Relaxed structures: Fm-3m K2Se(111) on Fm-3m BaO(100)

3 cells of K2Se(111) on 5 of BaO(100), with [10-1] along [001]; the film is strained by +2.2% and −1.7% in the plane and −0.1% along its normal. The learned potential PET-MAD placed the film on the substrate, for up to three pairs of terminations. DFT then relaxed up to 6 Å on each side of the interface, with the rest of the substrate held and the rest of the film rigid, and the same atoms of each slab alone.

The interface (35 Ba, 30 K, 35 O and 15 Se atoms), relaxed in r2SCAN+rVV10:
115
Lattice="3.9007 3.9007 0 -11.702 7.8013 0 0 0 51.84" pbc="T T F"
Ba -3.901 3.9 6.503
Ba -0.001 3.899 6.503
Ba 3.9 3.899 6.503
Ba -7.802 7.8 6.503
Ba -3.901 7.8 6.503
O -1.955 1.942 6.641
O -5.856 5.843 6.641
O -1.955 5.843 6.641
O -9.757 9.743 6.641
O -5.856 9.743 6.641
Ba -1.947 1.954 9.233
Ba 1.953 1.954 9.233
O -3.908 3.905 9.175
O -0.007 3.905 9.175
O 3.893 3.905 9.175
Ba -5.848 5.855 9.233
Ba -1.947 5.855 9.233
O -7.809 7.806 9.175
O -3.908 7.806 9.175
Ba -5.848 9.755 9.233
Ba 0 0 12.013
O -1.95 1.95 12.013
O 1.95 1.95 12.013
Ba -3.901 3.901 12.013
Ba 0 3.901 12.013
O -5.851 5.851 12.013
O -1.95 5.851 12.013
Ba -7.801 7.801 12.013
Ba -3.901 7.801 12.013
O -5.851 9.752 12.013
O 0 0 14.771
Ba -1.95 1.95 14.771
Ba 1.95 1.95 14.771
O -3.901 3.901 14.771
O 0 3.901 14.771
Ba -5.851 5.851 14.771
Ba -1.95 5.851 14.771
O -7.801 7.801 14.771
O -3.901 7.801 14.771
Ba -5.851 9.752 14.771
Ba 0 0 17.529
O -1.95 1.95 17.529
O 1.95 1.95 17.529
Ba -3.901 3.901 17.529
Ba 0 3.901 17.529
O -5.851 5.851 17.529
O -1.95 5.851 17.529
Ba -7.801 7.801 17.529
Ba -3.901 7.801 17.529
O -5.851 9.752 17.529
Ba -1.905 1.99 20.325
O -3.955 3.86 20.343
Ba -5.906 5.79 20.274
Ba -1.975 5.813 20.274
Ba -5.874 9.784 20.297
O 0.037 0.102 20.37
O 0.078 3.926 20.427
O -3.983 7.74 20.353
O -7.764 7.791 20.383
Ba -9.678 9.789 20.356
O -2.084 5.761 22.803
O -5.803 9.862 22.845
Ba -4.04 7.678 22.946
O -1.88 2.088 22.995
Ba -4 3.854 23.025
Ba 0.074 4.01 23.016
O -6.008 5.636 22.957
Ba -7.743 7.738 23.043
O -9.557 9.866 23.014
Ba 0.126 0.14 23.11
K -1.812 3.139 25.676
K -6.656 4.938 25.732
K -8.531 9.8 25.722
Se -5.992 7.834 26.643
Se 0.29 1.042 26.75
Se -0.827 6.401 26.682
K 1.194 4.128 27.85
K -3.794 5.59 27.777
K -9.08 6.829 27.779
K 0.378 1.195 30.019
K -0.879 6.459 29.992
K -6.096 7.745 29.963
Se 1.286 4.249 31.099
Se -3.915 5.549 31.099
Se -9.116 6.85 31.099
K -1.733 3.368 32.2
K -6.934 4.668 32.2
K -8.234 9.869 32.2
K 1.273 4.264 34.404
K -3.928 5.564 34.404
K -9.129 6.864 34.404
Se -1.748 3.382 35.504
Se -6.949 4.683 35.504
Se -8.249 9.883 35.504
K 0.434 1.201 36.604
K -0.867 6.402 36.604
K -6.067 7.702 36.604
K -1.761 3.397 38.808
K -6.962 4.697 38.808
K -8.262 9.898 38.808
Se 0.419 1.215 39.908
Se -0.881 6.416 39.908
Se -6.082 7.716 39.908
K 1.301 4.234 41.008
K -3.9 5.535 41.008
K -9.101 6.835 41.008
K 0.405 1.245 43.194
K -0.896 6.446 43.194
K -6.097 7.746 43.194
Se 1.278 4.26 44.323
Se -3.923 5.56 44.323
Se -9.124 6.861 44.323
K -1.748 3.385 45.394
K -6.949 4.685 45.394
K -8.249 9.886 45.394

The strained slab of Fm-3m K2Se(111) alone (30 K and 15 Se atoms), relaxed in r2SCAN+rVV10:
45
Lattice="3.9007 3.9007 0 -11.702 7.8013 0 0 0 33.6" pbc="T T F"
K -1.749 3.38 6.908
K -6.949 4.67 6.925
K -8.241 9.878 6.924
Se 0.433 1.204 8.003
Se -0.883 6.393 7.999
Se -6.074 7.699 8.002
K 1.313 4.227 9.122
K -3.915 5.509 9.122
K -9.093 6.828 9.124
K 0.4 1.246 11.322
K -0.905 6.437 11.321
K -6.101 7.744 11.326
Se 1.282 4.259 12.397
Se -3.919 5.559 12.397
Se -9.12 6.859 12.397
K -1.738 3.377 13.498
K -6.939 4.678 13.498
K -8.239 9.879 13.498
K 1.269 4.274 15.702
K -3.932 5.574 15.702
K -9.133 6.874 15.702
Se -1.752 3.392 16.802
Se -6.953 4.692 16.802
Se -8.254 9.893 16.802
K 0.429 1.21 17.902
K -0.871 6.411 17.902
K -6.072 7.712 17.902
K -1.765 3.407 20.106
K -6.966 4.707 20.106
K -8.266 9.908 20.106
Se 0.415 1.225 21.206
Se -0.886 6.426 21.206
Se -6.087 7.726 21.206
K 1.296 4.244 22.306
K -3.905 5.545 22.306
K -9.105 6.845 22.306
K 0.4 1.255 24.492
K -0.9 6.456 24.492
K -6.101 7.756 24.492
Se 1.273 4.27 25.621
Se -3.928 5.57 25.621
Se -9.129 6.87 25.621
K -1.752 3.395 26.692
K -6.953 4.695 26.692
K -8.253 9.896 26.692
